Relaxed structures: Fr2NaFeCl6

Films of Fr2NaFeCl6 with (110) faces were cut to different thicknesses. Each has the bulk's composition, and bare surfaces. The in-plane lattice was held at the bulk's, and all atoms relaxed.

Fr2NaFeCl6 (Fm-3m), spin-polarized, relaxed in PBEsol:
{"group": "Fm-3m", "cell": {"a": 10.337}, "sites": [["Cl", "24e", 0, 0, 0.2694], ["Fe", "4b", 0, 0, 0.5], ["Fr", "8c", 0.25, 0.25, 0.25], ["Na", "4a", 0, 0, 0]]}

The (110) surface of Fr2NaFeCl6 (Fm-3m), 7.3 Å film, spin-polarized, relaxed in HSE06:
20
Lattice="7.4522 0 0 0 10.5389 0 0 0 20.0255" pbc="T T F"
Cl 2.012 0 6.559
Cl 5.44 0 6.559
Fe 3.726 0 8.036
Fr 0 2.461 8.227
Cl 3.726 2.489 8.159
Cl 3.726 8.05 8.159
Fr 0 8.078 8.227
Na 3.726 5.269 8.442
Cl 2.082 0 9.965
Cl 5.37 0 9.965
Cl 1.644 5.269 10.061
Cl 5.808 5.269 10.061
Na 0 0 11.584
Fr 3.726 2.809 11.798
Fr 3.726 7.73 11.798
Cl 0 2.78 11.866
Cl 0 7.759 11.866
Fe 0 5.269 11.99
Cl 1.714 5.269 13.467
Cl 5.738 5.269 13.467

The (110) surface of Fr2NaFeCl6 (Fm-3m), 7.3 Å film, spin-polarized, relaxed in PBEsol:
20
Lattice="7.3091 0 0 0 10.3367 0 0 0 20.0255" pbc="T T F"
Cl 1.938 0 6.598
Cl 5.371 0 6.598
Fe 3.655 0 8.034
Cl 3.655 2.455 8.169
Cl 3.655 7.882 8.169
Fr 0 2.401 8.329
Fr 0 7.935 8.329
Na 3.655 5.168 8.379
Cl 2.033 0 9.977
Cl 5.276 0 9.977
Cl 1.621 5.168 10.048
Cl 5.688 5.168 10.048
Na 0 0 11.647
Fr 3.655 2.767 11.697
Fr 3.655 7.57 11.697
Cl 0 2.714 11.856
Cl 0 7.623 11.856
Fe 0 5.168 11.991
Cl 1.716 5.168 13.428
Cl 5.593 5.168 13.428

The (110) surface of Fr2NaFeCl6 (Fm-3m), 7.3 Å film, spin-polarized, relaxed in r2SCAN:
20
Lattice="7.3948 0 0 0 10.4578 0 0 0 20.0255" pbc="T T F"
Cl 1.981 0 6.55
Cl 5.414 0 6.55
Fe 3.697 0 8.02
Cl 3.697 2.487 8.156
Cl 3.697 7.971 8.156
Fr 0 2.457 8.251
Fr 0 8 8.251
Na 3.697 5.229 8.417
Cl 2.052 0 9.96
Cl 5.343 0 9.96
Cl 1.646 5.229 10.066
Cl 5.749 5.229 10.066
Na 0 0 11.609
Fr 3.697 2.771 11.775
Fr 3.697 7.686 11.775
Cl 0 2.742 11.869
Cl 0 7.716 11.869
Fe 0 5.229 12.006
Cl 1.717 5.229 13.476
Cl 5.678 5.229 13.476

The (110) surface of Fr2NaFeCl6 (Fm-3m), 11.0 Å film, spin-polarized, relaxed in HSE06:
30
Lattice="7.4522 0 0 0 10.5389 0 0 0 23.6801" pbc="T T F"
Cl 2.034 0 6.468
Cl 5.418 0 6.468
Fe 3.726 0 7.985
Fr 0 2.405 8.135
Cl 3.726 2.515 8.106
Cl 3.726 8.024 8.106
Fr 0 8.134 8.135
Na 3.726 5.269 8.439
Cl 2.035 0 9.842
Cl 5.417 0 9.842
Cl 1.665 5.269 10.115
Cl 5.787 5.269 10.115
Na 0 0 11.84
Fr 3.726 2.539 11.84
Cl 0 2.878 11.84
Fe 0 5.269 11.84
Cl 0 7.661 11.84
Fr 3.726 8 11.84
Cl 1.665 5.269 13.565
Cl 5.787 5.269 13.565
Cl 2.035 0 13.839
Cl 5.417 0 13.839
Na 3.726 5.269 15.241
Fr 0 2.405 15.545
Fr 0 8.134 15.545
Cl 3.726 2.515 15.574
Cl 3.726 8.024 15.574
Fe 3.726 0 15.695
Cl 2.034 0 17.212
Cl 5.418 0 17.212

The (110) surface of Fr2NaFeCl6 (Fm-3m), 11.0 Å film, spin-polarized, relaxed in PBEsol:
30
Lattice="7.3091 0 0 0 10.3367 0 0 0 23.6801" pbc="T T F"
Cl 1.961 0 6.548
Cl 5.348 0 6.548
Fe 3.655 0 8.029
Cl 3.655 2.478 8.167
Cl 3.655 7.859 8.167
Fr 0 2.358 8.272
Fr 0 7.979 8.272
Na 3.655 5.168 8.407
Cl 1.992 0 9.897
Cl 5.317 0 9.897
Cl 1.651 5.168 10.133
Cl 5.658 5.168 10.133
Na 0 0 11.84
Fr 3.655 2.513 11.84
Cl 0 2.795 11.84
Fe 0 5.168 11.84
Cl 0 7.541 11.84
Fr 3.655 7.824 11.84
Cl 1.651 5.168 13.547
Cl 5.658 5.168 13.547
Cl 1.992 0 13.783
Cl 5.317 0 13.783
Na 3.655 5.168 15.274
Fr 0 2.358 15.408
Fr 0 7.979 15.408
Cl 3.655 2.478 15.513
Cl 3.655 7.859 15.513
Fe 3.655 0 15.651
Cl 1.961 0 17.132
Cl 5.348 0 17.132

The (110) surface of Fr2NaFeCl6 (Fm-3m), 11.0 Å film, spin-polarized, relaxed in r2SCAN:
30
Lattice="7.3948 0 0 0 10.4578 0 0 0 23.6801" pbc="T T F"
Cl 2.002 0 6.487
Cl 5.393 0 6.487
Fe 3.697 0 7.998
Cl 3.697 2.512 8.126
Cl 3.697 7.946 8.126
Fr 0 2.411 8.18
Fr 0 8.047 8.18
Na 3.697 5.229 8.411
Cl 2.007 0 9.867
Cl 5.387 0 9.867
Cl 1.671 5.229 10.118
Cl 5.724 5.229 10.118
Na 0 0 11.84
Fr 3.697 2.538 11.84
Cl 0 2.835 11.84
Fe 0 5.229 11.84
Cl 0 7.623 11.84
Fr 3.697 7.919 11.84
Cl 1.671 5.229 13.563
Cl 5.724 5.229 13.563
Cl 2.007 0 13.813
Cl 5.387 0 13.813
Na 3.697 5.229 15.269
Fr 0 2.411 15.501
Fr 0 8.047 15.501
Cl 3.697 2.512 15.554
Cl 3.697 7.946 15.554
Fe 3.697 0 15.682
Cl 2.002 0 17.194
Cl 5.393 0 17.194

The (110) surface of Fr2NaFeCl6 (Fm-3m), 14.6 Å film, spin-polarized, relaxed in HSE06:
40
Lattice="7.4522 0 0 0 10.5389 0 0 0 27.3347" pbc="T T F"
Cl 2.031 0 6.447
Cl 5.421 0 6.447
Fe 3.726 0 7.956
Fr 0 2.417 8.114
Cl 3.726 2.507 8.077
Cl 3.726 8.032 8.077
Fr 0 8.122 8.114
Na 3.726 5.269 8.403
Cl 2.038 0 9.828
Cl 5.414 0 9.828
Cl 1.652 5.269 10.051
Cl 5.801 5.269 10.051
Na 0 0 11.767
Fr 3.726 2.595 11.772
Cl 0 2.869 11.807
Fe 0 5.269 11.828
Cl 0 7.67 11.807
Fr 3.726 7.944 11.772
Cl 1.717 5.269 13.473
Cl 5.735 5.269 13.473
Cl 2.009 0 13.862
Cl 5.443 0 13.862
Fe 3.726 0 15.507
Cl 3.726 2.401 15.528
Cl 3.726 8.138 15.528
Fr 0 2.675 15.562
Na 3.726 5.269 15.567
Fr 0 7.864 15.562
Cl 2.074 0 17.284
Cl 5.378 0 17.284
Cl 1.688 5.269 17.506
Cl 5.764 5.269 17.506
Na 0 0 18.931
Fr 3.726 2.853 19.221
Fr 3.726 7.686 19.221
Cl 0 2.763 19.257
Cl 0 7.776 19.257
Fe 0 5.269 19.379
Cl 1.695 5.269 20.888
Cl 5.757 5.269 20.888

The (110) surface of Fr2NaFeCl6 (Fm-3m), 14.6 Å film, spin-polarized, relaxed in PBEsol:
40
Lattice="7.3091 0 0 0 10.3367 0 0 0 27.3347" pbc="T T F"
Cl 1.957 0 6.564
Cl 5.352 0 6.564
Fe 3.655 0 8.036
Cl 3.655 2.469 8.175
Cl 3.655 7.867 8.175
Fr 0 2.368 8.285
Fr 0 7.969 8.285
Na 3.655 5.168 8.405
Cl 1.995 0 9.922
Cl 5.314 0 9.922
Cl 1.635 5.168 10.097
Cl 5.674 5.168 10.097
Na 0 0 11.822
Fr 3.655 2.554 11.807
Fr 3.655 7.783 11.807
Cl 0 2.788 11.853
Fe 0 5.168 11.863
Cl 0 7.549 11.853
Cl 1.705 5.168 13.485
Cl 5.604 5.168 13.485
Cl 1.95 0 13.85
Cl 5.359 0 13.85
Fe 3.655 0 15.472
Cl 3.655 2.381 15.481
Fr 0 2.614 15.528
Na 3.655 5.168 15.513
Fr 0 7.722 15.528
Cl 3.655 7.956 15.481
Cl 2.019 0 17.238
Cl 5.29 0 17.238
Cl 1.66 5.168 17.413
Cl 5.649 5.168 17.413
Na 0 0 18.93
Fr 3.655 2.8 19.049
Fr 3.655 7.536 19.049
Cl 0 2.699 19.16
Cl 0 7.638 19.16
Fe 0 5.168 19.298
Cl 1.697 5.168 20.771
Cl 5.612 5.168 20.771

The (110) surface of Fr2NaFeCl6 (Fm-3m), 14.6 Å film, spin-polarized, relaxed in r2SCAN:
40
Lattice="7.3948 0 0 0 10.4578 0 0 0 27.3347" pbc="T T F"
Cl 1.998 0 6.477
Cl 5.396 0 6.477
Fe 3.697 0 7.981
Cl 3.697 2.503 8.11
Cl 3.697 7.954 8.11
Fr 0 2.419 8.169
Fr 0 8.039 8.169
Na 3.697 5.229 8.388
Cl 2.01 0 9.865
Cl 5.384 0 9.865
Cl 1.657 5.229 10.067
Cl 5.738 5.229 10.067
Na 0 0 11.791
Fr 3.697 2.582 11.788
Cl 0 2.826 11.823
Fe 0 5.229 11.843
Cl 0 7.632 11.823
Fr 3.697 7.876 11.788
Cl 1.719 5.229 13.489
Cl 5.676 5.229 13.489
Cl 1.978 0 13.846
Cl 5.416 0 13.846
Fe 3.697 0 15.491
Cl 3.697 2.403 15.512
Fr 0 2.647 15.546
Na 3.697 5.229 15.544
Fr 0 7.811 15.546
Cl 3.697 8.055 15.512
Cl 2.04 0 17.268
Cl 5.354 0 17.268
Cl 1.687 5.229 17.469
Cl 5.708 5.229 17.469
Na 0 0 18.946
Cl 0 2.726 19.225
Fr 3.697 2.81 19.165
Fr 3.697 7.648 19.165
Cl 0 7.732 19.225
Fe 0 5.229 19.353
Cl 1.699 5.229 20.857
Cl 5.696 5.229 20.857
